Relaxed structures from a DFT study of interstitial C at the metastable form of the Σ5 (310)[001] symmetric tilt grain boundary in θ-CuAl2

They can include metastable forms and reference structures, such as a clean host or a free molecule. Learned potentials proposed many of the starting structures, and made any amorphous part.

A periodic cell (112 Al, 1 C and 56 Cu atoms), relaxed in r2SCAN with the first 24 atoms held:
169
Lattice="9.5995 0 0 -2.3999 9.4891 0 0 0 26.8257" pbc="T T T"
Al 3.6 2.923 0.104
Al 8.4 2.923 0.104
Al -1.199 8.609 0.603
Al 3.6 8.609 0.603
Al 1.2 2.203 1.254
Al 6 2.203 1.254
Cu 0.021 4.552 1.333
Cu 2.38 4.552 1.333
Cu 4.82 4.552 1.333
Cu 7.179 4.552 1.333
Al 3.6 0.436 1.421
Al 8.4 0.436 1.421
Al 1.2 6.786 1.358
Al 6 6.786 1.358
Al 1.2 6.831 25.486
Al 6 6.831 25.486
Al 1.2 3.562 25.773
Al 6 3.562 25.773
Cu 0.025 1.041 26.032
Cu 2.376 1.041 26.032
Cu 4.824 1.041 26.032
Cu 7.175 1.041 26.032
Al -1.199 5.928 26.422
Al 3.6 5.928 26.422
Al 3.584 2.863 2.872
Al 8.385 2.86 2.866
Al -1.201 6.103 2.876
Al 3.598 6.103 2.879
Cu -0.006 8.323 2.969
Cu 2.393 8.316 2.972
Cu 4.793 8.323 2.966
Cu 7.195 8.317 2.968
Al 1.185 0.982 3.52
Al 5.98 0.979 3.52
Al 1.186 4.272 3.548
Al 5.988 4.272 3.544
Al 1.178 6.725 4.622
Al 5.983 6.729 4.614
Al 3.584 0.336 4.706
Al 8.382 0.338 4.698
Cu -0.027 2.606 5.045
Cu 7.176 2.602 5.042
Cu 2.376 2.603 5.054
Cu 4.771 2.61 5.052
Al -1.225 4.853 5.284
Al 3.567 4.851 5.279
Al -1.217 8.043 5.267
Al 3.582 8.04 5.268
Al 1.164 0.949 6.545
Al 5.955 0.956 6.536
Al 5.971 4.188 6.648
Al 1.168 4.185 6.655
Cu -0.035 6.426 6.88
Cu 2.36 6.416 6.877
Cu 4.767 6.407 6.865
Cu 7.167 6.43 6.869
Al 1.145 8.664 7.123
Al 5.972 8.658 7.111
Al 3.56 2.381 7.276
Al 8.366 2.377 7.255
Al 8.357 4.787 8.441
Al 3.557 8.052 8.352
Al 3.545 4.79 8.484
Al -1.241 7.997 8.478
Cu 7.159 0.74 8.739
Cu -0.049 0.731 8.756
Cu 2.357 0.735 8.78
Cu 4.742 0.737 8.773
Al 5.946 2.974 9.045
Al 1.155 2.979 9.06
Al 1.146 6.142 9.129
Al 5.959 6.114 9.1
Al 1.133 8.576 10.341
Al 5.961 8.558 10.252
Al 3.545 2.245 10.467
Al 8.342 2.221 10.462
Cu -0.06 4.502 10.695
Cu 7.143 4.498 10.677
Al 3.528 6.838 10.657
Cu 2.36 4.518 10.789
Cu 4.73 4.521 10.772
Al 1.124 0.404 10.949
Al 5.966 0.375 10.925
Al -1.261 6.8 10.854
Al 1.095 2.733 12.102
Al 5.985 2.712 12.056
Al 1.037 5.958 12.337
Al 6.052 5.879 12.4
Cu 4.756 8.29 12.431
Cu 2.33 8.393 12.588
Cu 7.108 8.407 12.553
Cu -0.03 8.493 12.613
Al 8.33 3.856 12.897
Al 8.332 1.087 13.078
Al 3.552 3.484 13.08
Al 3.531 6.339 13.224
Al -1.25 6.688 13.629
Al 3.53 0.862 14.042
Al 3.669 9.377 14.441
Al 1.198 7.32 14.641
Al 5.884 7.389 14.606
Al -1.361 9.232 14.738
Al 1.143 2.744 14.804
Al 6.006 2.735 14.761
Cu -0.019 4.99 14.772
Cu 2.352 4.996 14.79
Cu 4.778 5.002 14.767
Cu 7.131 5.003 14.785
C 4.663 8.394 15.845
Al 3.582 3.404 16.303
Al 8.359 3.388 16.293
Al -1.204 6.689 16.322
Al 3.574 6.743 16.286
Cu 7.208 1.108 16.363
Cu 2.393 1.186 16.389
Cu 4.782 1.201 16.376
Cu 0.023 1.237 16.495
Al 1.189 8.518 16.945
Al 1.189 5.242 16.991
Al 5.964 5.164 17.015
Al 6.172 8.547 17.084
Al 6.002 2.705 18.061
Al 1.216 2.799 18.088
Al 3.584 9.123 18.099
Al -1.113 9.204 18.211
Cu 0 6.903 18.489
Cu 2.415 6.889 18.481
Cu 7.2 6.852 18.491
Cu 4.808 6.825 18.568
Al 3.61 1.47 18.701
Al 8.412 1.46 18.718
Al 3.596 4.625 18.721
Al 8.408 4.624 18.715
Al 5.999 8.536 19.976
Al 1.216 8.551 19.978
Al 1.208 5.311 20.08
Al 6.023 5.269 20.121
Cu 0.003 3.086 20.34
Cu 2.405 3.079 20.336
Cu 4.805 3.062 20.327
Cu 7.205 3.051 20.319
Al 5.988 0.828 20.536
Al 1.204 0.862 20.592
Al -1.196 7.126 20.703
Al 3.579 7.114 20.724
Al 3.613 1.5 21.917
Al 8.393 1.491 21.896
Al 3.601 4.703 21.922
Al 8.401 4.713 21.914
Cu -0.001 8.775 22.192
Cu 2.408 8.781 22.205
Cu 4.795 8.774 22.175
Cu 7.21 8.775 22.192
Al 1.201 6.529 22.473
Al 6.011 6.529 22.48
Al 1.202 3.37 22.588
Al 6.001 3.376 22.575
Al 1.202 0.945 23.765
Al 6.002 0.942 23.763
Al -1.193 7.29 23.884
Al 3.611 7.283 23.866
Al 8.408 2.703 24.248
Cu -0.004 5.026 24.176
Cu 2.409 5.024 24.179
Cu 4.797 5.024 24.179
Cu 7.212 5.019 24.176
Al 3.602 2.71 24.251
Al 5.999 9.15 24.343
Al 1.198 9.15 24.352

A periodic cell (112 Al, 1 C and 56 Cu atoms), relaxed in r2SCAN with the first 24 atoms held:
169
Lattice="9.5995 0 0 -2.3999 9.4891 0 0 0 26.8257" pbc="T T T"
Al 3.6 2.923 0.104
Al 8.4 2.923 0.104
Al -1.199 8.609 0.603
Al 3.6 8.609 0.603
Al 1.2 2.203 1.254
Al 6 2.203 1.254
Cu 0.021 4.552 1.333
Cu 2.38 4.552 1.333
Cu 4.82 4.552 1.333
Cu 7.179 4.552 1.333
Al 3.6 0.436 1.421
Al 8.4 0.436 1.421
Al 1.2 6.786 1.358
Al 6 6.786 1.358
Al 1.2 6.831 25.486
Al 6 6.831 25.486
Al 1.2 3.562 25.773
Al 6 3.562 25.773
Cu 0.025 1.041 26.032
Cu 2.376 1.041 26.032
Cu 4.824 1.041 26.032
Cu 7.175 1.041 26.032
Al -1.199 5.928 26.422
Al 3.6 5.928 26.422
Al 3.59 2.825 2.857
Al 8.386 2.813 2.869
Al -1.205 6.026 2.921
Al 3.596 6.029 2.92
Cu -0.013 8.238 2.962
Cu 2.396 8.239 2.965
Cu 4.797 8.236 2.99
Cu 7.185 8.23 2.987
Al 1.167 0.868 3.465
Al 5.996 0.876 3.47
Al 1.181 4.144 3.551
Al 5.993 4.151 3.556
Al 1.175 6.596 4.626
Al 3.581 0.196 4.669
Al 8.383 0.176 4.74
Al 5.978 6.579 4.675
Cu 2.369 2.425 5.011
Cu 4.778 2.429 5.025
Cu -0.031 2.43 5.055
Cu 7.181 2.433 5.057
Al 3.6 4.646 5.283
Al 8.385 4.67 5.291
Al -1.219 7.807 5.295
Al 3.573 7.818 5.289
Al 1.153 0.712 6.516
Al 5.975 0.716 6.514
Al 1.188 3.904 6.695
Al 5.977 3.924 6.684
Cu 2.369 6.111 6.863
Cu 0 6.121 6.965
Cu 4.776 6.124 6.992
Cu 7.178 6.125 6.955
Al 1.137 8.403 7.006
Al 5.975 8.358 7.114
Al 3.538 2.074 7.19
Al 8.364 2 7.268
Al 3.484 7.709 8.361
Al 3.598 4.372 8.481
Al 8.438 4.407 8.506
Al -1.216 7.655 8.462
Cu 4.751 0.513 8.648
Cu 2.393 0.392 8.678
Cu -0.051 0.348 8.782
Cu 7.181 0.317 8.809
Al 1.178 2.515 9.062
Al 6.077 2.553 9.054
Al 6.015 5.689 9.265
Al 1.306 5.811 9.26
C 2.458 7.301 10.041
Al 5.974 8.161 10.639
Al 3.353 9.047 10.67
Al -1.096 9.117 10.696
Al 3.591 1.477 10.756
Al 8.394 1.565 10.801
Cu 2.43 3.823 10.771
Cu 4.819 3.824 10.786
Cu 0.02 3.904 10.762
Cu 7.223 3.905 10.79
Al -1.196 6.14 10.768
Al 3.718 6.031 10.896
Al 1.131 7.712 11.453
Al 1.191 2.231 12.356
Al 6.017 2.244 12.389
Al 6.013 5.48 12.39
Al 1.189 5.248 12.512
Cu 4.78 9.431 12.648
Cu 7.144 9.45 12.676
Cu 2.39 0.013 12.791
Cu 4.762 0.038 12.813
Al 8.379 3.946 13.054
Al 3.621 3.967 13.052
Al -1.227 7.246 13.163
Al 3.583 7.256 13.253
Al 8.371 1.531 14.271
Al 3.578 1.58 14.336
Al 1.163 7.823 14.414
Al 5.986 7.875 14.394
Cu 7.174 5.554 14.642
Cu -0.029 5.534 14.666
Cu 2.385 5.52 14.695
Cu 4.795 5.544 14.656
Al 1.179 3.267 14.887
Al 5.986 3.291 14.9
Al 1.15 0.098 14.973
Al 5.99 0.107 14.981
Al -1.218 7.15 16.204
Al 3.587 7.147 16.204
Al 3.582 3.922 16.273
Al 8.379 3.93 16.264
Cu -0.019 1.681 16.525
Cu 2.377 1.669 16.541
Cu 4.784 1.683 16.549
Cu 7.181 1.681 16.516
Al 5.986 8.911 16.839
Al 1.173 5.665 16.896
Al 5.985 5.675 16.879
Al 1.182 8.914 16.857
Al 1.178 0.045 18.142
Al 5.989 0.046 18.138
Al 1.19 3.247 18.111
Al 5.989 3.258 18.107
Cu -0.014 7.267 18.432
Cu 2.391 7.261 18.425
Cu 4.788 7.266 18.426
Cu 7.19 7.262 18.424
Al -1.203 5 18.721
Al 3.595 4.999 18.73
Al 3.588 1.821 18.767
Al 8.384 1.812 18.754
Al 1.197 8.867 19.949
Al 1.191 5.638 20.032
Al 5.996 5.641 20.031
Al 5.998 8.866 19.951
Cu -0.003 3.386 20.346
Cu 4.799 3.389 20.348
Cu 7.198 3.394 20.343
Cu 2.396 3.392 20.353
Al 1.203 1.122 20.595
Al 6.007 1.125 20.59
Al -1.21 7.371 20.652
Al 3.596 7.368 20.652
Al 3.604 1.71 21.876
Al 8.401 1.709 21.872
Al -1.198 4.963 21.93
Al 3.605 4.964 21.933
Cu -0.001 8.964 22.171
Cu 2.408 8.967 22.169
Cu 4.798 8.965 22.17
Cu 7.209 8.967 22.173
Al 1.203 6.705 22.497
Al 6.008 6.706 22.495
Al 1.199 3.512 22.587
Al 6 3.516 22.584
Al 1.203 1.066 23.768
Al 6.003 1.067 23.765
Al -1.197 7.418 23.879
Al 3.604 7.416 23.871
Cu -0.005 5.11 24.172
Cu 2.41 5.108 24.174
Cu 4.795 5.109 24.175
Cu 7.211 5.109 24.175
Al 3.602 2.795 24.261
Al 8.402 2.794 24.26
Al 1.203 9.181 24.338
Al 6.002 9.181 24.338

A periodic cell (112 Al and 56 Cu atoms), relaxed in r2SCAN with the first 24 atoms held:
168
Lattice="9.5995 0 0 -2.3999 9.4891 0 0 0 26.8257" pbc="T T T"
Al 3.6 2.923 0.104
Al 8.4 2.923 0.104
Al -1.199 8.609 0.603
Al 3.6 8.609 0.603
Al 1.2 2.203 1.254
Al 6 2.203 1.254
Cu 0.021 4.552 1.333
Cu 2.38 4.552 1.333
Cu 4.82 4.552 1.333
Cu 7.179 4.552 1.333
Al 3.6 0.436 1.421
Al 8.4 0.436 1.421
Al 1.2 6.786 1.358
Al 6 6.786 1.358
Al 1.2 6.831 25.486
Al 6 6.831 25.486
Al 1.2 3.562 25.773
Al 6 3.562 25.773
Cu 0.025 1.041 26.032
Cu 2.376 1.041 26.032
Cu 4.824 1.041 26.032
Cu 7.175 1.041 26.032
Al -1.199 5.928 26.422
Al 3.6 5.928 26.422
Al 3.587 2.816 2.872
Al 8.387 2.817 2.872
Al -1.204 6.022 2.929
Al 3.596 6.022 2.929
Cu -0.004 8.235 2.978
Cu 2.394 8.231 2.985
Cu 4.795 8.235 2.978
Cu 7.193 8.231 2.986
Al 1.185 0.87 3.476
Al 5.985 0.87 3.476
Al 1.188 4.138 3.561
Al 5.987 4.138 3.561
Al 3.584 0.172 4.722
Al 8.383 0.172 4.722
Al 1.182 6.578 4.658
Al 5.981 6.578 4.659
Cu -0.025 2.418 5.055
Cu 2.378 2.416 5.055
Cu 4.774 2.418 5.054
Cu 7.178 2.416 5.055
Al 3.575 4.65 5.293
Al 8.375 4.65 5.293
Al -1.216 7.799 5.303
Al 3.584 7.799 5.304
Al 1.165 0.692 6.532
Al 5.965 0.692 6.532
Al 1.169 3.89 6.712
Al 5.969 3.889 6.712
Cu -0.026 6.1 6.959
Cu 2.362 6.103 6.957
Cu 4.773 6.1 6.96
Cu 7.162 6.103 6.957
Al 1.164 8.337 7.079
Al 5.964 8.337 7.079
Al 3.565 2.001 7.256
Al 8.365 2 7.257
Al 3.56 4.378 8.501
Al 8.359 4.378 8.5
Al -1.235 7.615 8.504
Al 3.563 7.615 8.507
Cu -0.067 0.322 8.74
Cu 2.384 0.326 8.739
Cu 4.732 0.323 8.738
Cu 7.183 0.326 8.739
Al 1.159 2.478 9.077
Al 5.959 2.478 9.078
Al 1.161 5.678 9.262
Al 5.96 5.68 9.262
Al -1.244 9.204 10.716
Al 3.553 9.213 10.716
Al 3.552 1.516 10.777
Al 8.352 1.516 10.777
Cu -0.05 3.86 10.764
Cu 2.358 3.861 10.765
Cu 4.75 3.86 10.764
Cu 7.157 3.863 10.765
Al -1.241 6.112 10.758
Al 3.557 6.111 10.759
Al 5.95 8.004 10.845
Al 1.156 8 10.852
Al 1.155 5.51 12.323
Al 5.954 5.512 12.321
Al 1.151 2.266 12.365
Al 5.951 2.267 12.365
Cu 2.378 0.02 12.738
Cu 4.73 0.013 12.74
Cu 7.178 0.02 12.739
Cu 9.529 0.012 12.738
Al 3.554 4.007 13.005
Al 8.353 4.007 13.004
Al -1.241 7.283 13.084
Al 3.557 7.283 13.084
Al 3.563 1.599 14.287
Al 8.363 1.599 14.286
Al 1.154 7.878 14.364
Al 5.954 7.878 14.365
Cu -0.038 5.585 14.585
Cu 2.355 5.589 14.586
Cu 4.762 5.585 14.584
Cu 7.155 5.589 14.585
Al 1.164 3.324 14.874
Al 5.964 3.324 14.874
Al 1.16 0.118 14.966
Al 5.96 0.118 14.966
Al 3.562 3.978 16.221
Al 8.361 3.978 16.221
Al -1.227 7.165 16.169
Al 3.573 7.165 16.169
Cu -0.029 1.717 16.508
Cu 2.369 1.71 16.509
Cu 4.771 1.717 16.509
Cu 7.169 1.711 16.508
Al 1.167 5.706 16.831
Al 5.966 5.706 16.83
Al 1.177 8.939 16.818
Al 5.976 8.939 16.818
Al 1.174 0.073 18.116
Al 5.974 0.073 18.116
Al 1.182 3.292 18.081
Al 5.982 3.292 18.081
Cu -0.019 7.29 18.4
Cu 2.383 7.281 18.398
Cu 4.78 7.29 18.4
Cu 7.183 7.281 18.398
Al 3.581 1.838 18.74
Al 8.381 1.838 18.74
Al -1.21 5.022 18.696
Al 3.59 5.022 18.696
Al 1.193 8.886 19.931
Al 5.993 8.886 19.93
Al 1.187 5.664 20.009
Al 5.987 5.663 20.009
Cu -0.006 3.409 20.325
Cu 2.392 3.416 20.328
Cu 4.793 3.409 20.325
Cu 7.192 3.416 20.328
Al 1.199 1.141 20.575
Al 5.999 1.141 20.574
Al -1.209 7.386 20.63
Al 3.59 7.386 20.63
Al 3.597 1.728 21.856
Al 8.397 1.728 21.856
Al -1.198 4.978 21.919
Al 3.602 4.978 21.92
Cu -0.005 8.978 22.156
Cu 2.405 8.981 22.157
Cu 4.795 8.978 22.156
Cu 7.204 8.981 22.157
Al 1.201 6.715 22.485
Al 6.001 6.715 22.485
Al 1.196 3.522 22.571
Al 5.996 3.522 22.571
Al 1.201 1.074 23.761
Al 6.001 1.074 23.761
Al -1.199 7.425 23.864
Al 3.601 7.425 23.864
Cu -0.006 5.114 24.167
Cu 2.409 5.113 24.167
Cu 4.794 5.115 24.167
Cu 7.209 5.113 24.167
Al 3.602 2.797 24.255
Al 8.402 2.796 24.255
Al 1.201 9.183 24.329
Al 6 9.183 24.329

A periodic cell (112 Al, 1 C and 56 Cu atoms), relaxed in r2SCAN with the first 24 atoms held:
169
Lattice="9.5995 0 0 -2.3999 9.4891 0 0 0 26.8257" pbc="T T T"
Al 3.6 2.923 0.104
Al 8.4 2.923 0.104
Al -1.199 8.609 0.603
Al 3.6 8.609 0.603
Al 1.2 2.203 1.254
Al 6 2.203 1.254
Cu 0.021 4.552 1.333
Cu 2.38 4.552 1.333
Cu 4.82 4.552 1.333
Cu 7.179 4.552 1.333
Al 3.6 0.436 1.421
Al 8.4 0.436 1.421
Al 1.2 6.786 1.358
Al 6 6.786 1.358
Al 1.2 6.831 25.486
Al 6 6.831 25.486
Al 1.2 3.562 25.773
Al 6 3.562 25.773
Cu 0.025 1.041 26.032
Cu 2.376 1.041 26.032
Cu 4.824 1.041 26.032
Cu 7.175 1.041 26.032
Al -1.199 5.928 26.422
Al 3.6 5.928 26.422
Al 3.601 2.867 2.879
Al 8.4 2.868 2.882
Al -1.203 6.111 2.881
Al 3.6 6.113 2.877
Cu 0.006 8.332 2.981
Cu 2.407 8.334 2.971
Cu 4.807 8.331 2.972
Cu 7.207 8.334 2.985
Al 1.206 1 3.533
Al 6.011 0.996 3.537
Al 1.204 4.282 3.552
Al 6.006 4.29 3.553
Al 1.204 6.746 4.615
Al 6.014 6.748 4.632
Al 3.608 0.352 4.721
Al 8.408 0.353 4.726
Cu 0.005 2.618 5.074
Cu 2.409 2.616 5.062
Cu 4.807 2.623 5.061
Cu 7.21 2.627 5.071
Al -1.192 4.883 5.292
Al 3.609 4.874 5.29
Al -1.189 8.089 5.297
Al 3.611 8.08 5.264
Al 1.212 0.993 6.62
Al 6.014 0.975 6.572
Al 1.208 4.225 6.643
Al 6.009 4.237 6.639
Cu 0.006 6.457 6.876
Cu 2.408 6.478 6.856
Cu 4.81 6.477 6.873
Cu 7.206 6.47 6.901
Al 1.196 8.712 7.166
Al 6.027 8.719 7.169
Al 3.606 2.39 7.28
Al 8.424 2.388 7.303
Al 3.614 4.833 8.416
Al 3.612 8.068 8.439
Al -1.201 4.822 8.468
Al -1.19 8.064 8.457
Cu 4.799 0.776 8.799
Cu 7.233 0.764 8.803
Cu 0.036 0.783 8.92
Cu 2.41 0.783 8.884
Al 1.241 3.032 9.044
Al 6.012 3.012 9.019
Al 1.202 6.201 9.079
Al 5.992 6.173 9.133
Al 1.161 8.58 10.334
Al 6.049 8.617 10.389
Al 8.415 2.3 10.466
Al 3.59 2.239 10.562
Cu 2.415 4.62 10.617
Cu 0.003 4.53 10.695
Cu 4.789 4.496 10.7
Cu 7.218 4.54 10.756
Al -1.228 6.843 10.771
Al 3.618 6.86 10.78
Al 6 0.315 10.937
Al 1.379 0.677 11.302
Al 6.035 2.678 11.95
Al 1.215 6.139 12.132
Al 5.945 6.067 12.221
C 2.618 1.978 12.414
Al 1.167 3.349 12.504
Cu -0.023 8.285 12.598
Cu 2.347 8.424 12.605
Cu 4.804 8.41 12.622
Cu 7.176 8.493 12.638
Al 3.764 3.62 12.895
Al 8.241 3.403 13.07
Al -1.28 6.428 13.422
Al 3.562 6.521 13.497
Al 3.388 0.776 13.887
Al 8.349 0.762 14.084
Cu 2.312 4.82 14.623
Al 1.126 7.165 14.629
Al 5.924 2.626 14.691
Cu -0.056 4.821 14.675
Cu 7.102 4.866 14.746
Al 5.963 7.205 14.651
Cu 4.742 4.877 14.773
Al 3.498 9.002 14.802
Al -1.269 8.901 14.89
Al 1.061 2.728 15.17
Cu 4.703 1.115 16.322
Al 3.538 3.33 16.314
Al -1.262 6.517 16.273
Al 3.519 6.554 16.263
Cu 2.328 1.056 16.359
Cu 7.093 1.099 16.377
Al 8.25 3.335 16.355
Cu -0.108 1.067 16.456
Al 1.134 5.145 16.925
Al 1.128 8.411 16.893
Al 5.91 8.431 16.929
Al 5.926 5.16 16.973
Al 5.918 2.697 18.047
Al 1.128 2.688 18.064
Al -1.264 9.07 18.129
Al 3.505 9.103 18.111
Cu 2.337 6.816 18.445
Cu -0.064 6.81 18.456
Cu 4.728 6.842 18.467
Cu 7.135 6.83 18.468
Al 3.534 1.397 18.67
Al 8.308 1.4 18.714
Al 3.548 4.585 18.702
Al 8.336 4.587 18.718
Al 1.159 8.495 19.942
Al 5.957 8.493 19.965
Al 1.147 5.26 20.081
Al 5.941 5.258 20.069
Cu -0.046 3.027 20.313
Cu 2.352 3.032 20.301
Cu 4.75 3.027 20.308
Cu 7.151 3.04 20.325
Al 1.167 0.793 20.532
Al 5.966 0.802 20.53
Al -1.24 7.09 20.684
Al 3.55 7.096 20.681
Al 3.562 1.466 21.887
Al 8.362 1.463 21.891
Al 3.577 4.684 21.893
Al 8.38 4.684 21.903
Cu -0.029 8.744 22.175
Cu 4.769 8.745 22.182
Cu 2.381 8.757 22.171
Cu 7.182 8.753 22.186
Al 1.188 6.503 22.455
Al 5.985 6.505 22.453
Al 1.179 3.357 22.564
Al 5.977 3.355 22.57
Al 1.19 0.926 23.755
Al 5.989 0.925 23.755
Al -1.208 7.268 23.87
Al 3.584 7.278 23.874
Al 3.596 2.693 24.238
Al 8.396 2.694 24.24
Cu -0.012 5.011 24.17
Cu 2.402 5.01 24.16
Cu 4.787 5.016 24.168
Cu 7.201 5.011 24.168
Al 1.188 9.144 24.337
Al 5.986 9.147 24.343

A slab (112 Al, 1 C and 56 Cu atoms), relaxed in r2SCAN with the first 24 atoms held:
169
Lattice="9.5995 0 0 -2.3999 9.4891 0 0 0 39.15" pbc="T T F"
Al 1.202 6.825 18.48
Al 6.001 6.825 18.48
Al 1.202 3.579 18.765
Al 6.001 3.579 18.765
Cu 0.028 1.049 19.015
Cu 2.376 1.049 19.015
Cu 4.827 1.049 19.015
Cu 7.175 1.049 19.015
Al -1.198 5.928 19.406
Al 3.602 5.928 19.406
Al 3.602 2.924 19.927
Al 8.401 2.924 19.927
Al -1.198 8.62 20.423
Al 3.602 8.62 20.423
Al 1.202 2.212 21.069
Al 6.001 2.212 21.069
Al 3.602 0.432 21.234
Al 8.401 0.432 21.234
Cu 0.023 4.559 21.152
Cu 2.381 4.559 21.152
Cu 4.822 4.559 21.152
Cu 7.181 4.559 21.152
Al 1.202 6.794 21.172
Al 6.001 6.794 21.172
Al -1.212 6.897 6.511
Al 3.588 6.896 6.51
Al 1.188 7.231 7.508
Al 5.987 7.231 7.507
Cu 2.389 5.015 7.649
Cu 7.189 5.016 7.65
Cu -0.011 5.015 7.652
Cu 4.789 5.015 7.652
Al 1.189 2.912 8.12
Al 5.99 2.913 8.121
Al -1.194 8.998 8.1
Al 3.606 8.997 8.101
Al 3.59 3.433 9.228
Al 8.39 3.434 9.23
Al -1.21 6.539 9.284
Al 3.59 6.538 9.284
Cu -0.004 1.214 9.483
Cu 2.391 1.218 9.485
Cu 4.796 1.214 9.483
Cu 7.191 1.218 9.485
Al 1.193 8.521 9.839
Al 5.993 8.52 9.838
Al 1.192 5.285 9.905
Al 5.992 5.285 9.904
Al 1.192 2.848 11.062
Al 5.991 2.848 11.062
Al -1.209 9.164 11.143
Al 3.591 9.163 11.142
Cu -0.008 6.919 11.445
Cu 2.393 6.918 11.447
Cu 4.792 6.918 11.445
Cu 7.192 6.918 11.447
Al 3.595 4.651 11.646
Al 8.395 4.651 11.647
Al 3.594 1.509 11.714
Al 8.394 1.509 11.715
Al 1.193 8.573 12.938
Al 5.993 8.572 12.939
Al 1.19 5.343 13.037
Al 5.99 5.343 13.037
Cu -0.006 3.112 13.312
Cu 2.389 3.115 13.308
Cu 4.794 3.112 13.311
Cu 7.189 3.114 13.309
Al 1.194 0.872 13.552
Al 5.994 0.872 13.551
Al -1.203 7.14 13.665
Al 3.597 7.14 13.665
Al 3.589 1.519 14.883
Al 8.389 1.518 14.883
Al 3.594 4.733 14.897
Al 8.395 4.733 14.898
Cu -0.01 8.789 15.167
Cu 2.402 8.789 15.167
Cu 4.79 8.788 15.166
Cu 7.202 8.788 15.167
Al 6 6.547 15.449
Al 1.199 6.548 15.451
Al 1.2 3.381 15.56
Al 6 3.381 15.56
Al 1.2 0.956 16.745
Al 6 0.956 16.745
Al -1.202 7.308 16.88
Al 3.599 7.306 16.877
Cu -0.005 5.031 17.146
Cu 2.408 5.032 17.148
Cu 4.795 5.031 17.145
Cu 7.208 5.032 17.149
Al 3.605 2.716 17.241
Al 8.404 2.716 17.241
Al 1.2 9.152 17.33
Al 5.999 9.152 17.329
Al 3.602 2.853 22.686
Al 8.4 2.853 22.69
Al -1.194 6.104 22.7
Al 3.604 6.098 22.708
Cu 0.005 8.32 22.797
Cu 2.405 8.321 22.789
Cu 4.805 8.317 22.805
Cu 7.205 8.319 22.796
Al 1.201 0.983 23.337
Al 6.005 0.982 23.337
Al 1.2 4.262 23.366
Al 5.997 4.259 23.368
Al 1.21 6.73 24.443
Al 3.609 0.329 24.547
Al 6.005 6.722 24.453
Al 8.406 0.328 24.556
Cu 0 2.594 24.875
Cu 2.405 2.591 24.873
Cu 4.8 2.59 24.874
Cu 7.201 2.587 24.886
Al -1.205 4.852 25.102
Al 3.609 4.853 25.105
Al -1.199 8.056 25.101
Al 3.607 8.057 25.097
Al 1.19 0.939 26.412
Al 5.997 0.935 26.425
Al 1.208 4.208 26.44
Al 5.999 4.179 26.477
Cu 0 6.447 26.698
Cu 4.805 6.436 26.716
Cu 7.203 6.434 26.707
Cu 2.407 6.46 26.693
Al 1.184 8.685 27.002
Al 5.997 8.67 26.995
Al 3.593 2.308 27.093
Al 8.392 2.305 27.104
Al -1.199 4.756 28.214
Al 3.591 4.77 28.205
Al -1.204 7.957 28.389
Al 3.586 7.959 28.39
Cu -0.008 0.689 28.674
Cu 2.365 0.72 28.67
Cu 4.789 0.706 28.666
Cu 7.182 0.689 28.708
Al 1.21 2.957 28.791
Al 6.006 2.925 28.872
Al 6.015 6.085 28.949
Al 1.227 6.157 28.925
Al 8.446 2.254 30.25
Al 5.957 8.49 30.154
Al 1.121 8.574 30.167
Al 3.606 2.272 30.256
Cu 0.025 4.547 30.382
Cu 2.397 4.476 30.429
Cu 4.797 4.464 30.425
Cu 7.216 4.436 30.512
Al -1.241 6.665 30.804
Al 3.519 6.67 30.796
Al 5.913 0.398 31.012
Al 1.04 0.474 31.08
C -0.077 1.965 31.993
Al 5.95 5.984 32.067
Al 1.618 2.947 32.218
Al 5.978 2.928 32.182
Al 1.085 5.848 32.3
Cu -0.078 8.187 32.344
Cu 2.286 8.113 32.364
Cu 4.724 8.149 32.376
Cu 7.104 8.123 32.367
Al 3.571 0.854 32.596
Al 8.601 3.762 32.584
Al 3.705 4.463 32.721
Al 8.127 0.813 32.766
